Relaxed surfaces of Fe4CoAl2 (R-3m)

Miller indices refer to the conventional cell with roughly a = 4.0 Å, c = 17.5 Å. A slab's termination, or an adsorbate's site, needn't be the most stable one. Unless it was free, the lattice is the bulk crystal's, which may come from another functional.

A (11-20) slab with H added as an adsorbate (10 Al, 5 Co, 20 Fe and 1 H atoms, net moment 49.7 μB), relaxed in RPBE with the first 21 atoms held:
36
Lattice="6.3586 0 0 -2.6366 6.5837 0 0 0 22.3291" pbc="T T F"
Al 4.683 1.817 5.759
Fe 0.75 2.86 5.774
Fe 2.972 3.723 5.774
Al -0.961 4.766 5.759
Fe 2.254 0.905 5.881
Fe 1.468 5.678 5.881
Co 0 0 5.956
Fe 2.763 2.384 7.844
Fe 0.959 4.2 7.844
Fe 4.288 0.438 7.868
Al 0.366 1.443 7.892
Co -1.318 3.292 7.855
Al 3.356 5.14 7.892
Fe -0.566 6.146 7.868
Co 0 0 9.915
Fe 2.273 0.919 9.915
Al 4.673 1.88 9.915
Fe 0.765 2.867 9.915
Fe 2.957 3.717 9.915
Al -0.951 4.703 9.915
Fe 1.449 5.665 9.915
Fe 4.28 0.445 11.945
Al 3.357 5.148 11.931
Al 0.361 1.431 11.954
Fe 2.76 2.394 11.991
Co 5.035 3.29 11.972
Fe 0.96 4.201 11.979
Fe -0.571 6.142 11.952
Fe 2.264 0.9 13.923
Fe 1.462 5.694 13.934
Co -2.613 6.533 13.936
Al -0.908 4.749 14.033
Al 4.693 1.811 14.054
Fe 0.782 2.852 14.061
Fe 2.999 3.76 14.089
H 2.891 5.373 14.943

A (11-20) slab with H added as an adsorbate (10 Al, 5 Co, 20 Fe and 1 H atoms, net moment 49.6 μB), relaxed in RPBE with the first 21 atoms held:
36
Lattice="6.3586 0 0 -2.6366 6.5837 0 0 0 22.3291" pbc="T T F"
Al 4.683 1.817 5.759
Fe 0.75 2.86 5.774
Fe 2.972 3.723 5.774
Al -0.961 4.766 5.759
Fe 2.254 0.905 5.881
Fe 1.468 5.678 5.881
Co 0 0 5.956
Fe 2.763 2.384 7.844
Fe 0.959 4.2 7.844
Fe 4.288 0.438 7.868
Al 0.366 1.443 7.892
Co -1.318 3.292 7.855
Al 3.356 5.14 7.892
Fe -0.566 6.146 7.868
Co 0 0 9.915
Fe 2.273 0.919 9.915
Al 4.673 1.88 9.915
Fe 0.765 2.867 9.915
Fe 2.957 3.717 9.915
Al -0.951 4.703 9.915
Fe 1.449 5.665 9.915
Fe 4.301 0.432 11.947
Al 0.377 1.438 11.938
Al 3.365 5.121 11.949
Fe 2.777 2.379 11.969
Co -1.3 3.285 11.975
Fe 0.967 4.2 11.972
Fe -0.555 6.152 11.975
Fe 1.479 5.683 13.933
Co -2.624 6.555 13.876
Fe 2.273 0.915 13.972
Al 4.722 1.811 14.027
Fe 0.751 2.857 14.027
Fe 2.957 3.704 14.095
Al -0.948 4.753 14.065
H 2.089 2.424 15.039

A (11-20) slab with H added as an adsorbate (10 Al, 5 Co, 20 Fe and 1 H atoms, net moment 49.5 μB), relaxed in RPBE with the first 21 atoms held:
36
Lattice="6.3586 0 0 -2.6366 6.5837 0 0 0 22.3291" pbc="T T F"
Al 4.683 1.817 5.759
Fe 0.75 2.86 5.774
Fe 2.972 3.723 5.774
Al -0.961 4.766 5.759
Fe 2.254 0.905 5.881
Fe 1.468 5.678 5.881
Co 0 0 5.956
Fe 2.763 2.384 7.844
Fe 0.959 4.2 7.844
Fe 4.288 0.438 7.868
Al 0.366 1.443 7.892
Co -1.318 3.292 7.855
Al 3.356 5.14 7.892
Fe -0.566 6.146 7.868
Co 0 0 9.915
Fe 2.273 0.919 9.915
Al 4.673 1.88 9.915
Fe 0.765 2.867 9.915
Fe 2.957 3.717 9.915
Al -0.951 4.703 9.915
Fe 1.449 5.665 9.915
Al 0.365 1.453 11.941
Al 3.357 5.131 11.941
Fe 4.291 0.433 11.961
Fe 2.763 2.381 11.972
Co -1.318 3.292 11.978
Fe 0.959 4.202 11.972
Fe -0.569 6.151 11.961
Co 0 0 13.871
Fe 2.257 0.905 13.942
Fe 1.465 5.679 13.942
Al 4.697 1.831 14.043
Al -0.975 4.753 14.043
Fe 0.766 2.871 14.065
Fe 2.956 3.713 14.065
H 1.861 3.292 15.283

A (11-20) slab with O added as an adsorbate (10 Al, 5 Co, 20 Fe and 1 O atoms, net moment 50.5 μB), relaxed in RPBE with the first 21 atoms held:
36
Lattice="6.3586 0 0 -2.6366 6.5837 0 0 0 22.3291" pbc="T T F"
Al 4.683 1.817 5.759
Fe 0.75 2.86 5.774
Fe 2.972 3.723 5.774
Al -0.961 4.766 5.759
Fe 2.254 0.905 5.881
Fe 1.468 5.678 5.881
Co 0 0 5.956
Fe 2.763 2.384 7.844
Fe 0.959 4.2 7.844
Fe 4.288 0.438 7.868
Al 0.366 1.443 7.892
Co -1.318 3.292 7.855
Al 3.356 5.14 7.892
Fe -0.566 6.146 7.868
Co 0 0 9.915
Fe 2.273 0.919 9.915
Al 4.673 1.88 9.915
Fe 0.765 2.867 9.915
Fe 2.957 3.717 9.915
Al -0.951 4.703 9.915
Fe 1.449 5.665 9.915
Al 0.343 1.445 11.932
Al 3.326 5.166 11.922
Fe 4.254 0.43 11.966
Fe 2.742 2.374 11.961
Co -1.327 3.33 12.029
Fe 0.941 4.197 11.957
Fe -0.588 6.126 11.984
Co 6.29 0.034 13.87
Fe 2.189 0.935 13.928
Fe 2.958 3.717 13.962
Fe 1.412 5.688 14.036
Al 4.605 1.809 14.052
Fe 0.7 2.848 14.087
Al -1.102 4.818 14.174
O 0.396 4.432 15.149

A (11-20) slab with O added as an adsorbate (10 Al, 5 Co, 20 Fe and 1 O atoms, net moment 50.3 μB), relaxed in RPBE with the first 21 atoms held:
36
Lattice="6.3586 0 0 -2.6366 6.5837 0 0 0 22.3291" pbc="T T F"
Al 4.683 1.817 5.759
Fe 0.75 2.86 5.774
Fe 2.972 3.723 5.774
Al -0.961 4.766 5.759
Fe 2.254 0.905 5.881
Fe 1.468 5.678 5.881
Co 0 0 5.956
Fe 2.763 2.384 7.844
Fe 0.959 4.2 7.844
Fe 4.288 0.438 7.868
Al 0.366 1.443 7.892
Co -1.318 3.292 7.855
Al 3.356 5.14 7.892
Fe -0.566 6.146 7.868
Co 0 0 9.915
Fe 2.273 0.919 9.915
Al 4.673 1.88 9.915
Fe 0.765 2.867 9.915
Fe 2.957 3.717 9.915
Al -0.951 4.703 9.915
Fe 1.449 5.665 9.915
Al 0.376 1.453 11.935
Co 5.039 3.289 11.937
Al 3.349 5.126 11.932
Fe 4.3 0.456 11.964
Fe 2.767 2.396 12.015
Fe 0.946 4.196 12.008
Fe -0.569 6.132 11.956
Co 3.711 6.574 13.835
Fe 2.237 0.883 13.939
Fe 1.467 5.717 13.933
Fe 0.727 2.83 14.113
Fe 2.925 3.742 14.086
Al -0.958 4.837 14.136
Al 4.637 1.751 14.156
O -1.144 3.252 15.044

A (11-20) slab with O added as an adsorbate (10 Al, 5 Co, 20 Fe and 1 O atoms, net moment 49.3 μB), relaxed in RPBE with the first 21 atoms held:
36
Lattice="6.3586 0 0 -2.6366 6.5837 0 0 0 22.3291" pbc="T T F"
Al 4.683 1.817 5.759
Fe 0.75 2.86 5.774
Fe 2.972 3.723 5.774
Al -0.961 4.766 5.759
Fe 2.254 0.905 5.881
Fe 1.468 5.678 5.881
Co 0 0 5.956
Fe 2.763 2.384 7.844
Fe 0.959 4.2 7.844
Fe 4.288 0.438 7.868
Al 0.366 1.443 7.892
Co -1.318 3.292 7.855
Al 3.356 5.14 7.892
Fe -0.566 6.146 7.868
Co 0 0 9.915
Fe 2.273 0.919 9.915
Al 4.673 1.88 9.915
Fe 0.765 2.867 9.915
Fe 2.957 3.717 9.915
Al -0.951 4.703 9.915
Fe 1.449 5.665 9.915
Fe 4.302 0.43 11.937
Al 0.38 1.441 11.924
Fe 2.771 2.388 11.983
Co -1.299 3.291 11.971
Fe 0.968 4.203 11.974
Al 3.366 5.122 11.952
Fe -0.543 6.162 11.971
Co -2.626 6.568 13.847
Fe 1.449 5.705 13.904
Fe 2.262 0.924 14.038
Al 4.74 1.81 13.965
Al -0.974 4.774 14.047
Fe 0.673 2.881 14.054
Fe 2.977 3.725 14.124
O 2.075 2.464 15.196

A (11-20) slab (10 Al, 5 Co and 20 Fe atoms, net moment 50 μB), relaxed in RPBE with the first 21 atoms held:
35
Lattice="6.3586 0 0 -2.6366 6.5837 0 0 0 22.3291" pbc="T T F"
Al 4.683 1.817 5.759
Fe 0.75 2.86 5.774
Fe 2.972 3.723 5.774
Al -0.961 4.766 5.759
Fe 2.254 0.905 5.881
Fe 1.468 5.678 5.881
Co 0 0 5.956
Fe 2.763 2.384 7.844
Fe 0.959 4.2 7.844
Fe 4.288 0.438 7.868
Al 0.366 1.443 7.892
Co -1.318 3.292 7.855
Al 3.356 5.14 7.892
Fe -0.566 6.146 7.868
Co 0 0 9.915
Fe 2.273 0.919 9.915
Al 4.673 1.88 9.915
Fe 0.765 2.867 9.915
Fe 2.957 3.717 9.915
Al -0.951 4.703 9.915
Fe 1.449 5.665 9.915
Al 0.368 1.443 11.936
Al 3.356 5.138 11.936
Fe 4.29 0.438 11.96
Fe 2.764 2.385 11.986
Co -1.316 3.291 11.979
Fe 0.959 4.199 11.987
Fe -0.567 6.145 11.96
Fe 2.258 0.902 13.946
Fe 1.471 5.68 13.945
Co -2.632 6.583 13.869
Al 4.684 1.814 14.076
Fe 0.75 2.86 14.057
Fe 2.975 3.72 14.057
Al -0.958 4.767 14.075

A (11-20) slab with S added as an adsorbate (10 Al, 5 Co, 20 Fe and 1 S atoms, net moment 49 μB), relaxed in RPBE with the first 21 atoms held:
36
Lattice="6.3586 0 0 -2.6366 6.5837 0 0 0 22.3291" pbc="T T F"
Al 4.683 1.817 5.759
Fe 0.75 2.86 5.774
Fe 2.972 3.723 5.774
Al -0.961 4.766 5.759
Fe 2.254 0.905 5.881
Fe 1.468 5.678 5.881
Co 0 0 5.956
Fe 2.763 2.384 7.844
Fe 0.959 4.2 7.844
Fe 4.288 0.438 7.868
Al 0.366 1.443 7.892
Co -1.318 3.292 7.855
Al 3.356 5.14 7.892
Fe -0.566 6.146 7.868
Co 0 0 9.915
Fe 2.273 0.919 9.915
Al 4.673 1.88 9.915
Fe 0.765 2.867 9.915
Fe 2.957 3.717 9.915
Al -0.951 4.703 9.915
Fe 1.449 5.665 9.915
Fe 4.264 0.429 11.943
Al 0.355 1.441 11.93
Al 3.345 5.139 11.936
Fe 2.756 2.386 11.972
Co 5.029 3.293 11.976
Fe 0.957 4.194 11.989
Fe -0.58 6.138 11.952
Co 0.023 0 13.86
Fe 2.288 0.893 13.903
Al 4.687 1.808 14.032
Al -0.953 4.748 14.027
Fe 1.483 5.73 13.986
Fe 0.724 2.775 14.078
Fe 3.018 3.718 14.086
S 1.453 4.174 15.64

A (11-20) slab with S added as an adsorbate (10 Al, 5 Co, 20 Fe and 1 S atoms, net moment 49.2 μB), relaxed in RPBE with the first 21 atoms held:
36
Lattice="6.3586 0 0 -2.6366 6.5837 0 0 0 22.3291" pbc="T T F"
Al 4.683 1.817 5.759
Fe 0.75 2.86 5.774
Fe 2.972 3.723 5.774
Al -0.961 4.766 5.759
Fe 2.254 0.905 5.881
Fe 1.468 5.678 5.881
Co 0 0 5.956
Fe 2.763 2.384 7.844
Fe 0.959 4.2 7.844
Fe 4.288 0.438 7.868
Al 0.366 1.443 7.892
Co -1.318 3.292 7.855
Al 3.356 5.14 7.892
Fe -0.566 6.146 7.868
Co 0 0 9.915
Fe 2.273 0.919 9.915
Al 4.673 1.88 9.915
Fe 0.765 2.867 9.915
Fe 2.957 3.717 9.915
Al -0.951 4.703 9.915
Fe 1.449 5.665 9.915
Al 3.359 5.146 11.914
Fe 4.296 0.452 11.966
Al 0.369 1.433 11.961
Fe 2.762 2.373 11.971
Co 5.038 3.268 11.983
Fe 0.961 4.206 11.963
Fe -0.563 6.15 11.961
Fe 1.44 5.666 13.91
Co 3.682 6.518 13.946
Fe 2.298 0.911 13.998
Fe 3.002 3.728 14.017
Al -0.958 4.752 14.03
Al 4.686 1.812 14.079
Fe 0.763 2.934 14.065
S 0.6 1.295 15.557
